Relaxed crystal structures

Fe6Pd6Pt (R-3), relaxed in PBE:
{"group": "R-3", "cell": {"a": 9.766, "c": 6.644}, "sites": [["Pt", "3a", 0, 0, 0], ["Fe", "18f", 0.308, 0.2274, 0.0009], ["Pd", "18f", 0.5289, 0.1485, 0.0029]]}
